Relaxed structures: Pm-3m RbGeI3(100) on Fd-3m C(100)

2 cells of RbGeI3(100) on 10 of C(100), with [001] along [01-3]; the film is strained by −3.4% and −3.4% in the plane and +1.2% along its normal. The learned potential PET-MAD placed the film on the substrate, for up to three pairs of terminations. DFT then relaxed up to 6 Å on each side of the interface, with the rest of the substrate held and the rest of the film rigid, and the same atoms of each slab alone.

The strained slab of Pm-3m RbGeI3(100) alone (8 Ge, 24 I and 8 Rb atoms), relaxed in r2SCAN+rVV10:
40
Lattice="2.5165 5.0329 0 -10.0658 5.0329 0 0 0 38.4" pbc="T T F"
I 0.213 0.506 7.305
I -3.409 2.287 7.318
Ge -0.83 2.956 7.429
I -0.561 3.478 10.226
I -5.646 5.892 10.408
Rb -1.963 7.201 10.748
Rb -6.805 9.616 10.734
Ge -0.615 3.375 13.338
I -3.132 4.633 13.338
Ge -5.648 5.891 13.338
I 0.643 5.891 13.338
I -8.165 7.149 13.338
I -4.39 8.408 13.338
I -0.615 3.375 16.285
I -5.648 5.891 16.285
Rb -1.874 7.149 16.285
Rb -6.907 9.666 16.285
Ge -0.615 3.375 19.231
I -3.132 4.633 19.231
Ge -5.648 5.891 19.231
I 0.643 5.891 19.231
I -8.165 7.149 19.231
I -4.39 8.408 19.231
I -0.615 3.375 22.178
I -5.648 5.891 22.178
Rb -1.874 7.149 22.178
Rb -6.907 9.666 22.178
Ge -0.615 3.375 25.125
I -3.132 4.633 25.125
Ge -5.648 5.891 25.125
I 0.643 5.891 25.125
I -8.165 7.149 25.125
I -4.39 8.408 25.125
Rb -1.777 7.097 27.781
I -0.7 3.422 28.078
Rb -6.889 9.648 28.097
I -5.438 5.791 28.156
Ge -5.705 5.905 30.941
I -8.09 7.096 30.924
I -3.789 8.107 31.102
